Relaxed structures: P63cm YInO3(11-20) on F-43m ZnSe(110)

1 cell of YInO3(11-20) on 6 of ZnSe(110), with [1-100] along [001]; the film is strained by +3.9% and −2.4% in the plane and −0.7% along its normal. The learned potential PET-MAD placed the film on the substrate, for up to three pairs of terminations. DFT then relaxed up to 6 Å on each side of the interface, with the rest of the substrate held and the rest of the film rigid, and the same atoms of each slab alone.

The interface (36 In, 108 O, 60 Se, 36 Y and 60 Zn atoms), relaxed in r2SCAN+rVV10:
300
Lattice="0 11.2894 0 -11.9743 0 0 0 0 51.2" pbc="T T F"
Se -7.986 4.357 6.676
Se -3.995 4.357 6.676
Se -0.003 4.357 6.676
Se -7.986 10.001 6.676
Se -3.995 10.001 6.676
Se -0.003 10.001 6.676
Zn -9.983 3.236 7.309
Zn -5.992 3.236 7.309
Zn -2 3.236 7.309
Zn -9.983 8.88 7.309
Zn -5.992 8.88 7.309
Zn -2 8.88 7.309
Zn -7.982 5.633 8.745
Zn -3.991 5.633 8.745
Zn 0.001 5.633 8.745
Zn -7.982 11.277 8.745
Zn -3.991 11.277 8.745
Zn 0.001 11.277 8.745
Se -9.979 1.408 8.846
Se -5.988 1.408 8.846
Se -1.996 1.408 8.846
Se -9.979 7.052 8.846
Se -5.988 7.052 8.846
Se -1.996 7.052 8.846
Zn -9.977 2.833 10.845
Zn -5.986 2.833 10.845
Zn -1.994 2.833 10.845
Se -7.982 4.252 10.801
Se -3.991 4.252 10.801
Se 0 4.252 10.801
Zn -9.977 8.478 10.845
Zn -5.986 8.478 10.845
Zn -1.994 8.478 10.845
Se -7.982 9.897 10.801
Se -3.991 9.897 10.801
Se 0 9.897 10.801
Zn -7.983 0 12.815
Zn -3.991 0 12.815
Zn 0 0 12.815
Se -9.979 1.411 12.815
Se -5.987 1.411 12.815
Se -1.996 1.411 12.815
Zn -7.983 5.645 12.815
Zn -3.991 5.645 12.815
Zn 0 5.645 12.815
Se -9.979 7.056 12.815
Se -5.987 7.056 12.815
Se -1.996 7.056 12.815
Zn -9.979 2.822 14.81
Zn -5.987 2.822 14.81
Zn -1.996 2.822 14.81
Se -7.983 4.234 14.81
Se -3.991 4.234 14.81
Se 0 4.234 14.81
Zn -9.979 8.467 14.81
Zn -5.987 8.467 14.81
Zn -1.996 8.467 14.81
Se -7.983 9.878 14.81
Se -3.991 9.878 14.81
Se 0 9.878 14.81
Zn -7.983 0 16.806
Zn -3.991 0 16.806
Zn 0 0 16.806
Se -9.979 1.411 16.806
Se -5.987 1.411 16.806
Se -1.996 1.411 16.806
Zn -7.983 5.645 16.806
Zn -3.991 5.645 16.806
Zn 0 5.645 16.806
Se -9.979 7.056 16.806
Se -5.987 7.056 16.806
Se -1.996 7.056 16.806
Zn -9.979 2.822 18.802
Zn -5.987 2.822 18.802
Zn -1.996 2.822 18.802
Se -7.983 4.234 18.802
Se -3.991 4.234 18.802
Se 0 4.234 18.802
Zn -9.979 8.467 18.802
Zn -5.987 8.467 18.802
Zn -1.996 8.467 18.802
Se -7.983 9.878 18.802
Se -3.991 9.878 18.802
Se 0 9.878 18.802
Se -1.997 1.319 20.722
Zn -7.974 5.722 20.737
Zn -4.011 5.727 20.745
Se -9.965 1.341 20.767
Se -6.004 1.342 20.778
Zn -11.958 5.718 20.756
Se -9.976 7.133 20.836
Se -1.995 7.117 20.8
Zn -7.98 11.204 20.831
Se -5.986 7.141 20.851
Zn -11.959 11.216 20.861
Zn -4.015 11.217 20.858
Zn -1.982 2.921 22.506
Se -7.968 4.227 22.643
Se -4.041 4.18 22.608
Zn -9.969 2.842 22.669
Zn -6.001 2.785 22.732
Se -11.933 4.227 22.663
Zn -10.049 8.433 22.946
Zn -1.994 8.48 22.862
Se -7.97 9.815 22.882
Zn -5.913 8.388 23.005
Se -3.991 9.924 22.975
Se -0.01 9.946 22.99
Zn -7.967 0.406 24.337
Zn -7.985 5.916 24.321
Se -2.041 6.659 24.483
Se -2.004 1.741 24.629
Zn -11.831 0.435 24.73
Zn -4.207 5.308 24.728
Zn -4.14 0.331 24.758
Se -9.844 1.75 24.823
Zn -11.815 5.448 24.784
Se -6.089 1.717 24.91
Se -9.959 7.024 24.92
Se -5.992 6.96 24.992
O -4.031 4.222 26.349
O -11.928 4.416 26.452
In -1.965 3.987 26.64
O -4.03 0.001 26.699
O -11.902 0.24 26.702
In -2.003 7.708 26.875
In -1.992 0.289 26.977
O -0.016 7.673 27.125
O -3.978 7.919 27.175
O -2.362 2.221 27.827
Y -10.613 1.991 27.863
Y -4.806 2.207 27.855
O -2.313 5.728 27.864
Y -4.708 5.923 27.929
Y -10.741 5.995 27.889
Y -5.159 9.608 27.896
O -7.408 9.652 27.946
O -1.683 9.725 27.887
O -8.368 2.101 28.026
O -8.428 5.89 27.973
Y -11.289 9.598 27.974
O -5.87 4.008 28.611
O -10.02 0.023 28.756
In -7.895 0.21 28.791
In -8.009 4.02 28.761
In -7.936 7.776 28.775
O -10.001 8.013 28.826
O -5.799 0.507 28.86
O -10.198 3.959 28.876
O -5.891 7.531 28.988
O -11.886 1.89 29.732
O -4.092 9.677 29.798
In -1.96 2.153 29.925
In -1.93 5.88 29.915
O -11.842 6.057 29.857
O -4.045 2.325 29.97
O -4.021 5.721 30.038
In -2.015 9.65 29.965
O -11.921 9.65 30.13
Y -10.728 0.235 30.941
O -8.236 0.248 30.948
Y -4.808 0.269 30.93
O -2.327 0.277 30.88
Y -11.143 4.006 30.902
O -7.608 4.004 30.921
Y -5.225 4.019 30.934
O -1.546 3.997 30.887
Y -4.813 7.769 30.949
O -2.316 7.756 30.882
Y -10.708 7.769 30.964
O -8.257 7.771 30.988
O -10.024 2.265 31.849
O -5.899 9.673 31.8
O -10.014 5.715 31.871
O -5.899 1.954 32.04
In -7.949 2.127 31.967
In -7.951 5.89 31.961
O -5.903 6.042 32.035
In -7.954 9.658 31.963
O -10.02 9.671 32.111
O -4.033 4.026 32.847
O -11.89 0.399 32.923
O -11.885 7.6 32.919
In -1.965 0.245 32.998
In -1.966 4.013 32.998
In -1.962 7.771 32.992
O -4.029 0.108 33.099
O -4.03 7.939 33.097
O -11.89 4.002 33.187
Y -10.756 2.139 34.041
Y -4.769 2.14 34.032
O -2.293 2.133 33.989
Y -10.756 5.902 34.042
Y -4.77 5.903 34.03
O -2.292 5.901 33.99
O -1.593 9.644 33.99
Y -11.179 9.656 34.038
Y -5.191 9.657 34.036
O -8.281 2.133 34.084
O -8.28 5.901 34.082
O -7.579 9.644 34.083
O -5.904 4 34.886
O -10.016 0.108 34.974
O -10.016 7.939 34.976
In -7.951 0.245 35.075
O -5.903 0.397 35.15
In -7.954 4.014 35.077
In -7.949 7.771 35.081
O -10.02 4.026 35.225
O -5.899 7.599 35.155
O -11.885 1.956 36.033
O -11.89 6.043 36.037
O -4.033 9.671 35.962
In -1.962 2.127 36.107
In -1.965 5.89 36.112
In -1.966 9.658 36.112
O -4.03 2.294 36.211
O -4.029 5.752 36.213
O -11.89 9.646 36.301
Y -4.77 0.259 37.145
O -2.292 0.257 37.105
O -1.593 4 37.105
Y -4.769 7.785 37.146
O -2.293 7.778 37.104
Y -10.756 0.258 37.157
O -8.28 0.256 37.197
Y -11.179 4.011 37.152
O -7.579 4 37.197
Y -5.191 4.012 37.15
Y -10.756 7.783 37.155
O -8.281 7.778 37.198
O -5.904 9.645 38
O -10.016 2.295 38.09
O -10.016 5.753 38.088
In -7.949 2.127 38.196
In -7.951 5.89 38.19
In -7.954 9.658 38.191
O -5.899 1.954 38.269
O -5.903 6.042 38.264
O -10.02 9.671 38.339
O -4.033 4.026 39.076
O -11.885 7.6 39.148
In -1.965 0.245 39.227
O -11.89 0.399 39.151
In -1.966 4.013 39.226
In -1.962 7.771 39.221
O -4.029 0.108 39.328
O -4.03 7.939 39.325
O -11.89 4.002 39.416
O -2.26 2.128 40.247
O -2.259 5.898 40.247
Y -10.817 2.114 40.268
O -8.325 2.124 40.295
Y -4.707 2.143 40.253
Y -10.814 5.902 40.267
O -8.322 5.897 40.292
Y -4.71 5.891 40.25
Y -11.232 9.655 40.261
O -7.54 9.658 40.296
Y -5.15 9.662 40.254
O -1.616 9.651 40.257
O -5.929 4.012 41.085
O -10.005 0.06 41.183
In -7.923 0.253 41.216
In -7.992 4.011 41.206
In -7.923 7.77 41.212
O -10.004 7.959 41.18
O -5.873 0.453 41.356
O -10.066 4.009 41.435
O -5.874 7.578 41.354
O -4.131 9.659 42.199
O -11.832 1.882 42.31
O -11.831 6.14 42.309
O -4.051 2.363 42.443
O -4.052 5.664 42.44
In -1.944 2.131 42.457
In -1.945 5.894 42.457
In -2.019 9.656 42.464
O -11.882 9.656 42.57
Y -10.646 0.203 43.306
O -8.256 0.245 43.295
Y -4.785 0.295 43.297
O -2.465 0.26 43.293
Y -11.117 4.012 43.342
O -7.662 4.014 43.291
Y -5.308 4.014 43.264
O -1.403 4.013 43.262
Y -4.786 7.733 43.297
Y -10.645 7.818 43.303
O -8.255 7.781 43.292
O -2.467 7.764 43.294
In -7.976 2.127 44.277
In -7.975 5.901 44.276
In -7.876 9.657 44.286
O -5.881 9.657 44.274
O -5.975 2.01 44.402
O -9.985 2.232 44.369
O -9.984 5.793 44.367
O -5.975 6.017 44.402
O -9.885 9.657 44.526

The strained slab of P63cm YInO3(11-20) alone (36 In, 108 O and 36 Y atoms), relaxed in r2SCAN+rVV10:
180
Lattice="0 11.2894 0 -11.9743 0 0 0 0 32" pbc="T T F"
O -3.905 4.01 7.085
O -11.961 0.373 7.213
O -11.961 7.648 7.213
O -3.998 0.144 7.254
In -1.988 0.253 7.321
O -11.872 4.01 7.348
In -1.892 4.01 7.312
In -1.988 7.767 7.321
O -3.998 7.875 7.255
Y -5.128 9.655 8.248
Y -10.78 2.089 8.298
O -8.464 2.118 8.31
O -2.257 2.134 8.298
Y -4.663 2.175 8.296
Y -4.663 5.845 8.295
Y -10.779 5.933 8.3
O -8.464 5.902 8.314
O -2.256 5.886 8.297
Y -11.292 9.655 8.335
O -7.381 9.655 8.344
O -1.677 9.655 8.298
O -5.891 4.01 9.03
In -7.934 0.248 9.144
In -8.004 4.009 9.137
In -7.935 7.775 9.144
O -10.042 0.013 9.161
O -10.041 8.009 9.161
O -5.846 0.502 9.294
O -5.848 7.517 9.295
O -10.117 4.01 9.409
O -11.856 1.933 10.246
O -11.854 6.092 10.248
O -4.089 9.652 10.16
In -1.933 2.124 10.38
O -4.016 2.315 10.415
O -4.017 5.705 10.413
In -1.933 5.896 10.378
In -2.011 9.654 10.383
O -11.919 9.653 10.511
Y -10.703 0.241 11.345
O -8.241 0.25 11.345
Y -4.834 0.256 11.328
O -2.336 0.251 11.298
Y -11.129 4.01 11.347
O -7.603 4.005 11.338
Y -5.239 4.009 11.336
O -1.545 4.011 11.298
Y -10.7 7.785 11.344
O -8.243 7.774 11.348
Y -4.837 7.764 11.327
O -2.338 7.767 11.297
O -5.899 9.656 12.199
O -10.015 2.269 12.285
O -10.014 5.75 12.286
O -5.899 1.954 12.446
In -7.949 2.127 12.372
In -7.951 5.889 12.366
O -5.903 6.042 12.441
In -7.954 9.658 12.368
O -10.02 9.671 12.516
O -11.891 0.398 13.328
O -4.033 4.026 13.253
O -11.885 7.6 13.324
In -1.965 0.245 13.403
In -1.966 4.013 13.403
In -1.962 7.771 13.398
O -4.029 0.108 13.505
O -4.03 7.939 13.502
O -11.89 4.002 13.593
Y -10.756 2.139 14.446
Y -4.769 2.14 14.437
O -2.293 2.133 14.395
Y -10.756 5.902 14.448
Y -4.77 5.903 14.436
O -2.292 5.901 14.396
O -1.593 9.644 14.396
Y -11.179 9.656 14.443
Y -5.191 9.657 14.441
O -8.281 2.133 14.489
O -8.28 5.901 14.488
O -7.579 9.644 14.489
O -5.904 4 15.291
O -10.017 0.108 15.379
O -10.016 7.939 15.381
In -7.951 0.245 15.481
In -7.954 4.014 15.482
In -7.949 7.771 15.487
O -5.903 0.397 15.555
O -10.02 4.026 15.63
O -5.899 7.599 15.56
O -11.885 1.956 16.439
O -11.891 6.043 16.443
O -4.033 9.671 16.367
In -1.962 2.127 16.512
In -1.965 5.89 16.518
In -1.966 9.657 16.517
O -4.03 2.294 16.617
O -4.029 5.752 16.619
O -11.89 9.646 16.707
O -2.292 0.256 17.51
O -1.593 4 17.51
O -2.293 7.778 17.509
Y -10.756 0.258 17.562
O -8.28 0.256 17.602
Y -4.77 0.258 17.55
Y -11.179 4.011 17.557
O -7.579 4 17.603
Y -5.191 4.012 17.556
Y -10.756 7.783 17.561
O -8.281 7.778 17.604
Y -4.769 7.785 17.552
O -5.904 9.645 18.405
O -10.016 2.295 18.496
O -10.017 5.752 18.494
In -7.949 2.127 18.601
In -7.951 5.889 18.595
In -7.954 9.658 18.597
O -5.899 1.954 18.674
O -5.903 6.042 18.67
O -10.02 9.671 18.745
O -4.033 4.026 19.482
In -1.965 0.245 19.632
O -11.891 0.398 19.557
In -1.966 4.013 19.632
O -11.885 7.6 19.553
In -1.962 7.771 19.627
O -4.029 0.108 19.733
O -4.03 7.939 19.731
O -11.89 4.002 19.821
Y -10.817 2.114 20.674
O -8.325 2.124 20.7
Y -4.707 2.143 20.659
O -2.26 2.128 20.653
Y -10.814 5.902 20.673
O -8.322 5.897 20.698
Y -4.71 5.891 20.656
O -2.259 5.897 20.653
Y -11.232 9.655 20.666
O -7.54 9.658 20.702
Y -5.15 9.662 20.659
O -1.617 9.651 20.662
O -5.929 4.012 21.491
O -10.005 0.06 21.588
In -7.923 0.253 21.622
In -7.992 4.011 21.612
In -7.923 7.77 21.618
O -10.004 7.959 21.586
O -5.874 0.453 21.761
O -10.066 4.009 21.841
O -5.874 7.578 21.76
O -4.131 9.659 22.604
O -11.832 1.882 22.716
O -11.832 6.14 22.715
O -4.051 2.363 22.849
O -4.052 5.664 22.845
In -1.944 2.131 22.863
In -1.946 5.894 22.863
In -2.019 9.656 22.869
O -11.882 9.656 22.976
Y -10.647 0.203 23.712
O -8.256 0.245 23.701
Y -4.785 0.295 23.702
O -2.465 0.26 23.698
Y -11.117 4.012 23.748
O -7.662 4.014 23.696
Y -5.309 4.014 23.67
O -1.403 4.013 23.668
Y -4.786 7.733 23.703
Y -10.645 7.818 23.709
O -8.255 7.781 23.698
O -2.467 7.764 23.699
In -7.976 2.127 24.683
In -7.975 5.9 24.682
In -7.876 9.657 24.691
O -5.881 9.657 24.68
O -5.975 2.01 24.808
O -9.985 2.231 24.774
O -9.984 5.793 24.772
O -5.975 6.017 24.807
O -9.885 9.656 24.931
